Relaxed point defects in Hg4ZnTe5 (R3m)

Each is one defect in a periodic cell, named by the atoms that it adds and removes. Nearby atoms may have rearranged, and its site needn't be the most stable one. Unless it was free, the lattice is the bulk crystal's, which may come from another functional.

Te in place of one Hg atom (Hg63Te81Zn16, charge +2), relaxed in r2SCAN+rVV10:
160
Lattice="-18.1913 0 0 -9.0957 -15.7542 0 -9.0957 5.2514 18.6368" pbc="T T T"
Hg -11.356 -11.808 0.022
Hg -6.839 -11.808 0.023
Hg -9.097 -7.869 0.016
Hg -4.6 -7.852 0.036
Hg -15.894 -3.935 0.01
Hg -11.354 -3.944 0.016
Hg -6.831 -3.945 0.018
Hg -2.29 -3.938 0.023
Hg -18.189 0.001 0.022
Hg -13.638 -0.023 0.015
Hg -9.098 -0.05 0.047
Hg -4.549 -0.022 0.026
Hg -13.596 -7.845 0.055
Hg -20.467 -11.808 0.22
Hg -15.937 -11.812 0.181
Hg -18.195 -7.897 0.214
Te -22.775 -13.154 1.027
Te -13.63 -13.145 1.014
Te -9.102 -13.135 1.023
Te -11.358 -9.198 1.03
Te -6.841 -9.199 1.029
Te -9.098 -5.259 1.023
Te -18.189 -5.227 1.016
Te -13.637 -5.236 1.033
Te -4.557 -5.244 1.028
Te -15.921 -1.319 1.016
Te -11.381 -1.33 1.031
Te -6.818 -1.331 1.029
Te -2.271 -1.319 1.017
Te -18.197 -13.181 1.062
Te -20.519 -9.164 1.066
Te -15.875 -9.173 1.058
Hg -27.287 -13.123 3.833
Hg -22.741 -13.136 3.838
Hg -13.643 -13.132 3.83
Hg -25.015 -9.191 3.836
Hg -11.367 -9.189 3.838
Hg -22.739 -5.248 3.836
Hg -18.188 -5.246 3.832
Hg -13.641 -5.246 3.841
Hg -9.096 -5.25 3.827
Hg -20.46 -1.309 3.827
Hg -15.915 -1.31 3.824
Hg -11.37 -1.314 3.839
Hg -6.819 -1.315 3.836
Hg -18.186 -13.141 3.884
Hg -20.471 -9.184 3.892
Hg -15.906 -9.188 3.883
Te -27.29 -10.506 4.828
Te -22.751 -10.514 4.827
Te -18.191 -10.507 4.83
Te -13.635 -10.516 4.83
Te -25.016 -6.567 4.815
Te -20.466 -6.554 4.827
Te -15.92 -6.558 4.829
Te -11.371 -6.566 4.82
Te -22.734 -2.625 4.816
Te -18.191 -2.625 4.818
Te -13.649 -2.625 4.825
Te -9.097 -2.63 4.819
Te -20.465 1.311 4.818
Te -15.925 1.309 4.821
Te -11.379 1.305 4.832
Te -6.812 1.301 4.833
Zn -25 -6.574 7.441
Zn -11.364 -6.575 7.449
Zn -22.721 -2.626 7.444
Zn -9.086 -2.626 7.448
Zn -27.282 -10.517 7.458
Zn -22.737 -10.512 7.461
Zn -18.19 -10.505 7.468
Zn -13.639 -10.511 7.465
Zn -20.457 -6.561 7.461
Zn -15.918 -6.564 7.465
Zn -18.181 -2.629 7.453
Zn -13.641 -2.628 7.456
Zn -20.456 1.306 7.451
Zn -15.912 1.304 7.454
Zn -11.371 1.311 7.467
Zn -6.813 1.311 7.466
Te -29.557 -11.824 8.181
Te -25.011 -11.825 8.181
Te -20.464 -11.821 8.18
Te -15.914 -11.821 8.177
Te -27.279 -7.881 8.17
Te -22.732 -7.883 8.166
Te -18.19 -7.88 8.178
Te -13.639 -7.883 8.168
Te -25.004 -3.946 8.151
Te -20.458 -3.939 8.181
Te -15.912 -3.943 8.185
Te -11.361 -3.947 8.166
Te -22.732 -0.007 8.177
Te -18.187 -0.007 8.18
Te -13.641 -0.006 8.182
Te -9.091 -0.007 8.167
Hg -25.011 -11.851 10.994
Hg -29.554 -11.849 10.992
Hg -20.461 -11.828 10.994
Hg -15.903 -11.828 10.989
Hg -27.282 -7.967 10.977
Hg -22.688 -7.911 10.972
Hg -18.184 -7.877 10.993
Hg -13.684 -7.903 10.972
Hg -24.891 -3.89 10.95
Hg -20.421 -3.926 10.994
Hg -15.939 -3.931 10.999
Hg -11.474 -3.887 10.966
Hg -22.697 0.021 10.987
Hg -18.187 -0.004 10.993
Hg -13.673 0.016 10.995
Hg -9.1 0.037 10.971
Te -27.278 -5.233 11.86
Te -29.583 -9.203 11.988
Te -24.986 -9.205 11.99
Te -20.446 -9.209 12.021
Te -15.93 -9.211 12.019
Te -22.704 -5.28 11.99
Te -18.187 -5.268 12.032
Te -13.665 -5.281 12.006
Te -25.01 -1.292 11.971
Te -20.459 -1.319 12.023
Te -15.922 -1.321 12.025
Te -11.371 -1.292 11.997
Te -22.737 2.623 12.03
Te -18.191 2.613 12.024
Te -13.638 2.624 12.03
Te -9.089 2.629 12.018
Hg -24.875 -1.282 14.745
Hg -29.52 -9.299 14.77
Hg -25.028 -9.296 14.773
Hg -20.44 -9.199 14.823
Hg -15.919 -9.207 14.82
Hg -18.195 -5.255 14.836
Hg -22.647 -5.169 14.769
Hg -13.714 -5.226 14.793
Hg -20.423 -1.298 14.82
Hg -15.934 -1.309 14.823
Hg -11.482 -1.286 14.781
Hg -22.732 2.623 14.835
Hg -18.185 2.583 14.821
Hg -13.649 2.625 14.834
Hg -9.09 2.623 14.819
Te -27.305 -5.232 14.876
Te -31.829 -10.503 15.841
Te -22.732 -10.499 15.847
Te -18.185 -10.518 15.846
Te -20.476 -6.579 15.846
Te -15.927 -6.589 15.848
Te -18.188 -2.64 15.848
Te -25.018 1.297 15.836
Te -20.468 1.307 15.848
Te -15.912 1.301 15.848
Te -11.364 1.304 15.845
Te -27.277 -10.546 15.866
Te -24.923 -6.609 15.908
Te -22.705 -2.615 15.873
Te -13.67 -2.643 15.861
Te -27.271 -2.511 15.924
Te -29.678 -6.653 15.955

One Hg vacancy (Hg63Te80Zn16, charge -2), relaxed in r2SCAN+rVV10:
159
Lattice="-18.1913 0 0 -9.0957 -15.7542 0 -9.0957 5.2514 18.6368" pbc="T T T"
Hg -22.737 -15.74 0.015
Hg -13.645 -15.738 0.009
Hg -25.003 -11.813 0.021
Hg -11.383 -11.817 0.016
Hg -9.092 -7.887 0.023
Hg -20.456 -3.947 0.015
Hg -15.924 -3.945 0.012
Hg -11.38 -3.928 0.023
Hg -6.81 -3.928 0.024
Hg -18.193 0.002 0.022
Te -22.705 -13.108 0.999
Te -18.2 -13.066 0.972
Te -13.693 -13.103 0.991
Te -9.1 -13.123 1.029
Te -20.412 -9.217 0.978
Te -15.967 -9.218 0.981
Te -11.386 -9.185 1.022
Te -6.802 -9.181 1.021
Te -18.193 -5.304 0.991
Te -13.648 -5.272 1.02
Te -9.098 -5.252 1.025
Te -4.549 -5.273 1.02
Te -15.917 -1.319 1.026
Te -11.356 -1.299 1.019
Te -6.838 -1.299 1.02
Te -2.285 -1.319 1.026
Hg -27.286 -13.121 3.843
Hg -22.718 -13.116 3.81
Hg -18.193 -13.114 3.759
Hg -13.665 -13.114 3.803
Hg -25.004 -9.193 3.827
Hg -20.459 -9.189 3.763
Hg -15.926 -9.189 3.765
Hg -11.371 -9.191 3.827
Hg -22.73 -5.254 3.826
Hg -18.187 -5.272 3.803
Hg -13.643 -5.252 3.825
Hg -9.089 -5.252 3.835
Hg -20.468 -1.314 3.839
Hg -15.908 -1.315 3.838
Hg -11.366 -1.307 3.824
Hg -6.82 -1.306 3.826
Te -22.726 -10.499 4.835
Te -18.194 -10.503 4.82
Te -13.659 -10.496 4.828
Te -25.01 -6.569 4.846
Te -20.463 -6.58 4.833
Te -15.917 -6.578 4.832
Te -11.37 -6.567 4.845
Te -18.192 -2.643 4.828
Te -9.096 -2.628 4.844
Te -20.483 1.32 4.827
Te -15.906 1.317 4.831
Te -11.357 1.317 4.832
Te -6.839 1.32 4.828
Te -27.287 -10.495 4.854
Te -22.749 -2.633 4.851
Te -13.635 -2.633 4.851
Zn -18.185 -10.507 7.45
Zn -27.293 -10.49 7.495
Zn -22.741 -10.496 7.474
Zn -13.643 -10.498 7.467
Zn -25.023 -6.559 7.485
Zn -20.471 -6.567 7.472
Zn -15.914 -6.567 7.47
Zn -11.372 -6.559 7.483
Zn -22.752 -2.627 7.491
Zn -18.193 -2.632 7.471
Zn -13.635 -2.63 7.491
Zn -9.101 -2.627 7.482
Zn -20.472 1.316 7.471
Zn -15.915 1.316 7.473
Zn -11.365 1.31 7.47
Zn -6.827 1.31 7.468
Te -29.566 -11.816 8.216
Te -25.013 -11.815 8.215
Te -20.463 -11.816 8.201
Te -15.917 -11.818 8.203
Te -27.293 -7.865 8.246
Te -22.742 -7.877 8.222
Te -18.192 -7.883 8.201
Te -13.646 -7.88 8.22
Te -25.026 -3.943 8.242
Te -20.469 -3.943 8.212
Te -15.917 -3.944 8.212
Te -11.363 -3.944 8.247
Te -22.745 0.001 8.215
Te -18.193 -0.004 8.196
Te -13.641 0 8.214
Te -9.097 -0.001 8.222
Hg -20.459 -11.811 11.033
Hg -15.922 -11.816 11.036
Hg -18.192 -7.881 11.034
Hg -15.872 -3.959 11.049
Hg -18.186 0.004 11.039
Hg -29.556 -11.764 11.057
Hg -25.008 -11.762 11.053
Hg -22.792 -7.841 11.068
Hg -13.587 -7.845 11.067
Hg -27.277 -7.663 11.08
Hg -25.192 -4.046 11.077
Hg -20.508 -3.962 11.05
Hg -11.187 -4.043 11.083
Hg -9.093 -0.069 11.071
Hg -22.779 -0.027 11.056
Hg -13.594 -0.026 11.052
Te -20.485 -9.182 12.031
Te -15.902 -9.185 12.027
Te -18.192 -5.248 12.029
Te -20.466 -1.318 12.033
Te -15.911 -1.317 12.035
Te -22.734 2.619 12.031
Te -18.188 2.632 12.037
Te -13.647 2.619 12.03
Te -9.098 2.598 12.029
Te -29.517 -9.162 12.069
Te -25.053 -9.163 12.077
Te -22.783 -5.228 12.076
Te -13.601 -5.231 12.07
Te -25.012 -1.372 12.074
Te -11.366 -1.37 12.078
Te -27.286 -5.252 12.427
Hg -20.476 -9.185 14.846
Hg -15.91 -9.186 14.842
Hg -18.188 -5.249 14.845
Hg -22.738 2.625 14.847
Hg -13.637 2.634 14.845
Hg -9.093 2.613 14.846
Hg -29.585 -8.999 14.927
Hg -24.994 -8.97 14.935
Hg -22.888 -5.36 14.938
Hg -13.496 -5.364 14.929
Hg -25.188 -1.402 14.936
Hg -11.168 -1.393 14.94
Hg -20.497 -1.33 14.856
Hg -15.867 -1.331 14.86
Hg -18.182 2.682 14.86
Te -29.234 -6.371 15.696
Te -25.363 -6.337 15.695
Te -27.276 -3.051 15.69
Te -31.813 -10.49 15.839
Te -22.776 -10.48 15.833
Te -18.196 -10.507 15.846
Te -27.287 -10.449 15.818
Te -20.493 -6.553 15.84
Te -15.894 -6.557 15.843
Te -22.771 -2.644 15.823
Te -18.187 -2.618 15.846
Te -13.597 -2.649 15.817
Te -25.016 1.27 15.837
Te -20.453 1.311 15.845
Te -15.921 1.31 15.847
Te -11.369 1.275 15.839
Hg -29.589 -6.566 18.423
Hg -24.998 -6.567 18.418
Hg -27.276 -2.6 18.409
Hg -27.284 -10.433 18.621
Hg -31.773 -2.655 18.617
Hg -22.791 -2.657 18.624
